Relaxed structures: NiAl(110) on W2C(101) (ζ-Fe2N structure)

The metal film is strained to fit the substrate, and the learned potential PET-MAD placed it. DFT then relaxed the substrate's upper half and the film's two nearest planes, with the rest of the film rigid.

The substrate's slab alone (24 C and 48 W atoms), relaxed in r2SCAN+rVV10:
72
Lattice="-7.0126 6.0644 0 -7.0126 -6.0644 0 0 0 28.4165" pbc="T T F"
C -4.879 -2.286 5.5
C -4.879 3.778 5.5
C -8.389 -3.821 5.686
W -6.372 -3.797 5.741
C -8.369 -0.767 5.712
C -1.356 -0.767 5.712
C -8.389 2.243 5.686
W -6.372 2.267 5.741
W -6.339 -0.765 5.763
W -6.339 5.299 5.763
W -10.357 -0.906 6.175
W -3.344 -0.906 6.175
W -10.374 2.391 6.168
W -3.362 2.391 6.168
W -8.213 -2.298 7.194
W -8.21 0.742 7.227
W -1.197 0.743 7.227
W -8.213 3.766 7.194
C -10.305 0.749 7.456
C -3.292 0.749 7.456
W -12.389 0.762 7.699
W -5.376 0.762 7.699
W -5.358 -2.315 7.8
W -5.358 3.75 7.8
W -10.125 -0.756 8.939
W -3.112 -0.756 8.939
W -10.127 2.262 8.934
W -3.115 2.262 8.934
C -8.67 -2.296 9.223
C -12.188 -0.734 9.216
C -5.175 -0.734 9.216
C -8.67 3.768 9.223
W -7.198 -3.777 9.523
W -7.24 -0.745 9.477
W -7.198 2.287 9.523
W -7.24 5.319 9.477
W -5.049 -2.303 10.667
W -12.001 0.723 10.724
W -4.988 0.723 10.724
W -5.049 3.761 10.667
C -7.088 -5.313 10.939
C -7.088 0.751 10.939
C -10.609 2.278 11.041
C -3.597 2.278 11.041
W -9.171 0.751 11.243
W -2.159 0.751 11.243
W -9.182 -2.264 11.262
W -9.182 3.801 11.262
W -7.01 -3.796 12.44
W -7.01 2.268 12.44
W -6.942 -0.696 12.473
W -6.942 5.369 12.473
C -5.54 -2.271 12.693
C -9.016 -0.727 12.739
C -2.004 -0.727 12.739
C -5.54 3.793 12.693
W -11.087 -0.723 12.958
W -4.074 -0.723 12.958
W -11.055 2.35 13.102
W -4.043 2.35 13.102
W -8.781 -2.454 13.936
W -8.781 3.611 13.936
W -8.956 0.863 14.107
W -1.944 0.863 14.107
W -12.971 0.701 14.482
C -10.94 0.706 14.532
W -5.958 0.701 14.482
C -3.927 0.706 14.532
W -6.189 -2.277 14.584
W -6.189 3.788 14.584
C -7.452 -3.9 14.833
C -7.452 2.165 14.833

The strained film alone (32 Al and 32 Ni atoms), relaxed in r2SCAN+rVV10:
64
Lattice="-7.0126 6.0644 0 -7.0126 -6.0644 0 0 0 28.4165" pbc="T T F"
Al -7.206 -4.368 16.813
Al -4.576 -3.61 16.813
Al -10.712 -1.336 16.813
Al -8.083 -0.578 16.813
Al -5.453 0.18 16.813
Al -2.823 0.938 16.813
Al -8.959 3.212 16.813
Al -6.33 3.97 16.813
Ni -8.96 -2.853 17.095
Ni -6.33 -2.095 17.095
Ni -3.7 -1.336 17.095
Ni -1.07 -0.578 17.095
Ni -12.466 0.18 17.095
Ni -9.836 0.938 17.095
Ni -7.206 1.696 17.095
Ni -4.577 2.454 17.095
Ni -8.521 -4.749 19.046
Ni -5.891 -3.991 19.046
Al -10.274 -3.233 19.042
Al -7.645 -2.475 19.042
Ni -12.027 -1.717 19.046
Al -5.015 -1.717 19.042
Ni -9.398 -0.959 19.046
Al -2.385 -0.959 19.042
Al -13.781 -0.201 19.042
Ni -6.768 -0.201 19.046
Al -11.151 0.557 19.042
Ni -4.138 0.557 19.046
Al -8.521 1.315 19.042
Al -5.891 2.073 19.042
Ni -10.274 2.831 19.046
Ni -7.644 3.589 19.046
Al -7.206 -4.372 21.109
Al -4.577 -3.614 21.109
Ni -8.959 -2.856 21.109
Ni -6.33 -2.098 21.109
Al -10.713 -1.34 21.109
Ni -3.7 -1.34 21.109
Al -8.083 -0.582 21.109
Ni -1.07 -0.582 21.109
Ni -12.466 0.176 21.109
Al -5.453 0.176 21.109
Ni -9.836 0.934 21.109
Al -2.823 0.934 21.109
Ni -7.206 1.692 21.109
Ni -4.576 2.45 21.109
Al -8.959 3.208 21.109
Al -6.33 3.966 21.109
Ni -8.521 -4.751 23.129
Ni -5.891 -3.993 23.129
Al -10.274 -3.235 23.129
Al -7.645 -2.477 23.129
Ni -12.027 -1.719 23.129
Al -5.015 -1.719 23.129
Ni -9.398 -0.961 23.129
Al -2.385 -0.961 23.129
Al -13.78 -0.203 23.129
Ni -6.768 -0.203 23.129
Al -11.151 0.555 23.129
Ni -4.138 0.555 23.129
Al -8.521 1.313 23.129
Al -5.891 2.071 23.129
Ni -10.274 2.829 23.129
Ni -7.644 3.587 23.129
